Relaxed surfaces of CuAlBe2S4 (Pmn21)

Miller indices refer to the conventional cell with roughly a = 7.2 Å, b = 6.2 Å, c = 5.9 Å. A slab's termination, or an adsorbate's site, needn't be the most stable one. Unless it was free, the lattice is the bulk crystal's, which may come from another functional.

A (110) slab (6 Al, 12 Be, 6 Cu and 24 S atoms), relaxed in r2SCAN:
48
Lattice="5.9097 0 0 0 9.4558 0 0 0 27.5091" pbc="T T F"
S 3.566 8.748 7.082
S 0.859 6.688 7.346
Cu 5.7 8.622 7.634
Be 2.728 7.12 7.91
S 3.842 2.82 8.276
Al 3.062 0.743 8.67
S 0.754 0.787 8.837
Be 5.744 2.599 8.9
Al 0.033 6.146 9.316
S 3.67 5.992 9.365
Be 3.003 4.022 9.778
S 0.872 4.079 9.777
Be 0.04 0.023 10.712
S 3.818 0.106 10.713
Cu 2.933 7.454 10.983
S 0.663 7.48 11.067
S 3.623 3.364 11.737
Cu 5.891 3.422 11.796
S 0.86 1.327 12.155
Be 2.993 1.357 12.176
Be 0.026 6.813 12.998
S 3.805 6.863 13.033
S 0.716 4.846 13.442
Al 2.986 4.798 13.363
S 3.671 0.647 14.067
Al 0.031 0.695 14.146
S 0.85 8.085 14.476
Be 2.981 8.135 14.511
Be 0.038 4.135 15.333
S 3.815 4.165 15.354
Cu 2.936 2.071 15.713
S 0.668 2.129 15.772
S 3.618 7.468 16.442
Cu 5.888 7.494 16.526
S 0.864 5.387 16.797
Be 2.995 5.47 16.797
S 3.827 1.413 17.732
Be 0.049 1.471 17.732
S 0.715 8.957 18.144
Al 2.987 8.802 18.193
Be 2.79 2.894 18.609
S 3.709 4.706 18.673
Al 0.107 4.749 18.839
S 0.887 2.673 19.233
Be 5.683 7.828 19.599
Cu 2.745 6.326 19.875
S 3.814 8.26 20.163
S 0.611 6.2 20.427

A (010) slab (4 Al, 8 Be, 4 Cu and 16 S atoms), relaxed in r2SCAN:
32
Lattice="5.9097 0 0 0 7.1243 0 0 0 24.6795" pbc="T T F"
S 0.837 1.766 7.016
S 0.837 5.358 7.016
Be 2.692 1.789 7.647
Be 2.692 5.335 7.647
S 3.704 3.562 7.982
Al 0.113 3.562 8.073
Cu 0.012 0 8.21
S 3.645 0 8.166
Cu 2.941 3.562 10.181
S 0.668 3.562 10.311
S 0.736 0 10.405
Al 3.001 0 10.355
Be 0.057 1.782 11.334
Be 0.057 5.342 11.334
S 3.829 1.8 11.388
S 3.829 5.325 11.388
S 0.874 1.762 13.291
Be 3.012 1.78 13.345
Be 3.012 5.344 13.345
S 0.874 5.362 13.291
Al 0.046 3.562 14.325
S 3.69 3.562 14.275
S 3.623 0 14.368
Cu 5.896 0 14.498
S 0.69 3.562 16.513
Cu 2.967 3.562 16.469
Al 3.068 0 16.607
S 0.749 0 16.698
Be 5.647 1.773 17.032
Be 5.647 5.351 17.032
S 3.791 1.796 17.663
S 3.791 5.328 17.663
